Relaxed structures from a DFT study of one Mn atom on free-standing pristine monolayer 1T-ZrS2

They can include metastable forms and reference structures, such as a clean host or a free molecule. Learned potentials proposed many of the starting structures, and made any amorphous part.

A slab (MnS32Zr16, net moment 1 μB), relaxed in r2SCAN+rVV10:
49
Lattice="14.7135 0 0 -7.3568 12.7423 0 0 0 17" pbc="T T F"
S 4.584 9.006 6.644
S 8.287 9.007 6.646
S 4.614 2.643 6.703
S 8.257 2.643 6.702
S 0.956 2.654 6.656
S 11.914 2.655 6.656
S -0.922 5.829 6.688
S 2.762 5.826 6.684
S 6.435 5.823 6.686
S 10.108 5.826 6.684
S -2.765 9.024 6.673
S 0.923 9.024 6.673
S -4.578 12.214 6.665
S -0.922 12.23 6.699
S 2.734 12.215 6.664
S 6.436 12.192 6.651
Zr -0.923 1.674 7.946
Zr 2.806 1.595 8.117
Zr 10.061 1.597 8.115
Zr -2.779 4.814 8.148
Zr 0.937 4.814 8.147
Zr -0.922 7.969 8.096
Zr 2.783 7.974 8.11
Zr 6.435 7.974 8.097
Zr 10.087 7.975 8.11
Zr -6.422 11.145 8.08
Zr -2.76 11.143 8.105
Zr 0.919 11.142 8.104
Zr 4.581 11.145 8.076
Zr 6.435 1.598 8.173
Zr 4.604 4.8 8.154
Zr 8.268 4.802 8.155
S -0.922 3.67 9.528
S 4.579 0.518 9.588
S 8.293 0.518 9.587
S 0.912 0.573 9.604
S 11.958 0.573 9.603
S 2.75 3.715 9.572
S 6.435 3.721 9.602
S 10.12 3.715 9.571
S -2.756 6.911 9.561
S 0.914 6.911 9.56
S 4.59 6.915 9.574
S 8.281 6.914 9.575
S 6.434 10.017 9.621
S -4.617 10.097 9.565
S -0.921 10.083 9.55
S 2.774 10.098 9.563
Mn 6.436 12.163 10.356

A slab (MnS32Zr16, net moment 1 μB), relaxed in r2SCAN+rVV10:
49
Lattice="14.7135 0 0 -7.3568 12.7423 0 0 0 17" pbc="T T F"
S 8.278 8.959 6.503
S -4.529 12.255 6.523
S 6.375 12.253 6.509
S 0.923 2.657 6.631
S 4.643 2.664 6.638
S 11.908 2.665 6.64
S -0.93 5.838 6.648
S 2.77 5.839 6.64
S 10.097 5.795 6.644
S -2.759 9.035 6.63
S 0.921 9.042 6.637
S 4.604 9.034 6.627
S -0.891 12.252 6.642
S 8.28 2.662 6.706
S 6.457 5.794 6.654
S 2.727 12.256 6.653
Zr -6.438 11.152 7.751
Zr 2.803 1.613 8.022
Zr 13.743 1.617 8.009
Zr 6.438 7.912 8.001
Zr 10.108 7.912 8.002
Zr -2.722 11.182 8.02
Zr 4.554 11.181 8.006
Zr -2.749 4.785 8.112
Zr 0.919 4.777 8.072
Zr 4.584 4.779 8.114
Zr -0.923 7.967 8.073
Zr 2.752 7.964 8.079
Zr 0.913 11.142 8.116
Zr 6.445 1.599 8.15
Zr 10.097 1.599 8.157
Zr 8.272 4.761 8.161
S 0.919 0.506 9.488
S 4.555 0.507 9.523
S 11.994 0.505 9.517
S -0.916 3.691 9.519
S 2.745 3.696 9.515
S -2.783 6.92 9.519
S 0.916 6.902 9.515
S 4.617 6.921 9.518
S 8.273 6.955 9.514
S -4.617 10.1 9.483
S -0.946 10.089 9.514
S 2.783 10.095 9.516
S 6.443 10.094 9.474
S 8.273 0.518 9.593
S 6.422 3.723 9.589
S 10.124 3.723 9.582
Mn 8.265 11.14 10.497

A slab (MnS32Zr16, net moment 1 μB), relaxed in r2SCAN+rVV10:
49
Lattice="14.7135 0 0 -7.3568 12.7423 0 0 0 17" pbc="T T F"
S 4.571 2.701 6.647
S -0.934 12.234 6.647
S 0.867 2.698 6.667
S 8.252 2.686 6.688
S 11.917 2.699 6.705
S -0.974 5.854 6.704
S 2.724 5.861 6.679
S 6.413 5.867 6.688
S 10.096 5.853 6.706
S -2.788 9.028 6.666
S 8.255 9.014 6.657
S 0.881 9.053 6.678
S 4.568 9.054 6.694
S -4.619 12.244 6.656
S 2.73 12.247 6.687
S 6.376 12.268 6.658
Zr 8.164 11.131 7.946
Zr 2.717 1.633 8.079
Zr 6.39 1.61 8.101
Zr 13.729 1.659 8.118
Zr 0.887 4.805 8.11
Zr 4.563 4.774 8.114
Zr 10.101 7.944 8.117
Zr -0.952 7.99 8.109
Zr 2.718 7.985 8.104
Zr -2.783 11.162 8.081
Zr 0.858 11.189 8.112
Zr 10.054 1.61 8.156
Zr 8.221 4.784 8.156
Zr 11.91 4.798 8.178
Zr 6.378 7.952 8.153
Zr 4.518 11.171 8.152
S 6.439 10.136 9.531
S 0.848 0.527 9.602
S 8.231 0.543 9.577
S 4.62 0.59 9.622
S 11.921 0.551 9.573
S -0.939 3.73 9.591
S 2.721 3.719 9.568
S 6.386 3.74 9.577
S 10.073 3.738 9.605
S -2.795 6.948 9.592
S 0.883 6.927 9.556
S 4.55 6.924 9.567
S 8.237 6.931 9.574
S -4.677 10.095 9.605
S -0.973 10.121 9.568
S 2.714 10.104 9.566
Mn -4.593 12.26 10.353

A slab (MnS32Zr16, net moment 1 μB), relaxed in r2SCAN+rVV10:
49
Lattice="14.7135 0 0 -7.3568 12.7423 0 0 0 17" pbc="T T F"
S 0.928 2.673 6.654
S 4.611 2.663 6.69
S 8.259 2.663 6.69
S 11.943 2.673 6.654
S -0.922 5.836 6.687
S 2.767 5.835 6.698
S 6.435 5.825 6.688
S 10.103 5.835 6.698
S -2.765 9.029 6.686
S 0.922 9.03 6.686
S 4.584 9.01 6.654
S 8.286 9.01 6.654
S -4.58 12.211 6.654
S -0.922 12.225 6.699
S 2.736 12.211 6.653
S 6.435 12.212 6.718
Zr 2.789 1.611 8.096
Zr 10.081 1.611 8.095
Zr -0.922 1.663 8.054
Zr 0.929 4.786 8.129
Zr 11.942 4.786 8.129
Zr 6.435 7.931 8.095
Zr -0.922 7.965 8.108
Zr 2.759 7.955 8.127
Zr 10.111 7.955 8.127
Zr -6.383 11.118 8.06
Zr 4.539 11.119 8.059
Zr -2.752 11.156 8.128
Zr 0.909 11.156 8.127
Zr 6.435 1.591 8.162
Zr 4.593 4.782 8.161
Zr 8.277 4.782 8.161
S 4.583 0.53 9.582
S 8.287 0.531 9.582
S 0.945 0.551 9.604
S 11.924 0.551 9.603
S -0.922 3.704 9.568
S 2.75 3.708 9.581
S 6.435 3.718 9.597
S 10.12 3.708 9.581
S -2.758 6.905 9.567
S 0.915 6.905 9.567
S 4.6 6.915 9.581
S 8.27 6.914 9.581
S -4.612 10.095 9.57
S -0.922 10.086 9.567
S 2.768 10.096 9.569
S 6.435 10.052 9.605
Mn 6.434 12.209 10.347

A slab (MnS32Zr16, net moment 3 μB), relaxed in r2SCAN+rVV10:
49
Lattice="14.7135 0 0 -7.3568 12.7423 0 0 0 17" pbc="T T F"
S 1.165 2.916 6.665
S 6.335 11.866 6.661
S -4.584 12.203 6.805
S 4.725 2.736 6.924
S 8.269 8.874 6.923
S -2.768 8.974 6.934
S -0.88 12.245 6.933
S 2.813 5.86 7.026
S 0.93 9.019 6.963
S 4.608 8.967 7.025
S -0.999 5.758 7.095
S 6.5 5.803 7.109
S 2.79 12.322 7.093
Mn -0.397 1.291 7.248
S 8.38 2.659 7.154
S 10.164 5.747 7.153
S 12.298 2.456 7.66
Zr 2.806 1.656 8.125
Zr 8.245 11.075 8.124
Zr -2.76 11.15 8.304
Zr 0.989 4.802 8.41
Zr -0.895 7.98 8.394
Zr 0.917 11.119 8.393
Zr 4.613 11.078 8.407
Zr 6.421 1.579 8.454
Zr 4.636 4.785 8.524
Zr 6.45 7.926 8.523
Zr -4.593 7.986 8.453
Zr 2.765 7.961 8.471
Zr 8.296 4.769 8.638
Zr 10.014 1.527 8.709
Zr -2.753 4.899 8.711
S 0.736 0.636 9.447
S 4.502 0.532 9.743
S -4.647 10.169 9.744
Zr 13.355 1.846 9.848
S 2.741 3.6 9.803
S -0.957 10.11 9.808
S 6.529 10.16 9.802
S 0.928 6.936 9.873
S 4.617 6.892 9.948
S 2.734 10.064 9.873
S 8.17 0.442 9.977
S 6.414 3.664 9.99
S 8.309 6.949 9.988
S -2.735 7.04 9.977
S 10.156 3.692 10.095
S 11.626 0.217 10.336
S -0.814 4.157 10.339

A slab (MnS32Zr16, net moment 1 μB), relaxed in r2SCAN+rVV10:
49
Lattice="14.7135 0 0 -7.3568 12.7423 0 0 0 17" pbc="T T F"
Mn 11.952 0.51 6.647
S 8.335 2.646 7.432
S 4.644 2.664 7.434
S 12.038 2.673 7.397
S -0.878 5.836 7.427
S 2.808 5.843 7.435
S 6.475 5.84 7.445
S 10.156 5.819 7.41
S -2.714 9.03 7.395
S 0.974 9.028 7.423
S 4.638 9.048 7.432
S 8.298 9.037 7.408
S -4.562 12.217 7.426
S -0.871 12.224 7.423
S 2.738 12.178 7.377
S 6.511 12.241 7.396
S 0.918 2.633 7.47
Zr 2.842 1.595 8.848
Zr 0.982 4.815 8.849
Zr -4.55 7.97 8.822
Zr -0.861 7.984 8.845
Zr -2.694 11.157 8.844
Zr 6.501 1.577 8.887
Zr 10.143 1.604 8.919
Zr -2.741 4.824 8.883
Zr 4.643 4.782 8.897
Zr 8.313 4.776 8.893
Zr 2.797 7.994 8.887
Zr 6.474 7.962 8.891
Zr -6.369 11.109 8.881
Zr 4.643 11.133 8.92
Zr 0.97 11.157 8.899
Zr -0.806 1.637 9.056
S 0.982 0.499 10.344
S 4.629 0.522 10.313
S 11.978 0.523 10.345
S 2.791 3.713 10.307
S 6.479 3.713 10.322
S 10.146 3.74 10.334
S -0.897 3.753 10.344
S -2.738 6.914 10.295
S 0.946 6.901 10.313
S 4.636 6.906 10.321
S 8.333 6.913 10.296
S -4.558 10.067 10.294
S -0.893 10.081 10.313
S 6.492 10.07 10.333
S 8.292 0.534 10.353
S 2.789 10.067 10.353

A slab (MnS32Zr16, net moment 1 μB), relaxed in r2SCAN+rVV10:
49
Lattice="14.7135 0 0 -7.3568 12.7423 0 0 0 17" pbc="T T F"
Mn 13.79 1.575 6.501
S -2.764 9.009 7.407
S 0.937 9.009 7.417
S -0.914 12.214 7.415
S 0.903 2.63 7.515
S 4.579 2.642 7.487
S 8.309 2.633 7.48
S 11.978 2.639 7.522
S -0.914 5.783 7.48
S 2.75 5.811 7.484
S 6.442 5.83 7.484
S 10.138 5.811 7.483
S 4.609 9.044 7.481
S 8.273 9.04 7.488
S -4.636 12.226 7.483
S 2.81 12.227 7.485
S 6.446 12.216 7.525
Zr -0.914 7.967 8.848
Zr -2.74 11.134 8.848
Zr 0.91 11.129 8.839
Zr 6.436 1.596 8.888
Zr 4.6 4.764 8.931
Zr 8.282 4.772 8.92
Zr 2.774 7.944 8.888
Zr 6.446 7.949 8.925
Zr 10.118 7.954 8.884
Zr 2.803 1.55 8.989
Zr 10.075 1.552 8.998
Zr -2.746 4.818 8.984
Zr 0.92 4.82 8.987
Zr -6.383 11.118 8.989
Zr 4.559 11.116 9.001
Zr -0.913 1.584 9.25
S 8.254 0.481 10.348
S -2.729 6.938 10.35
S -0.904 10.082 10.295
S 4.637 0.485 10.367
S 2.77 3.709 10.373
S 6.45 3.695 10.356
S 10.134 3.707 10.369
S 0.913 6.937 10.366
S 4.598 6.901 10.354
S 8.298 6.898 10.364
S -4.539 10.072 10.356
S 2.716 10.071 10.351
S 6.451 10.084 10.374
S 0.996 0.486 10.486
S 11.904 0.487 10.499
S -0.909 3.785 10.485
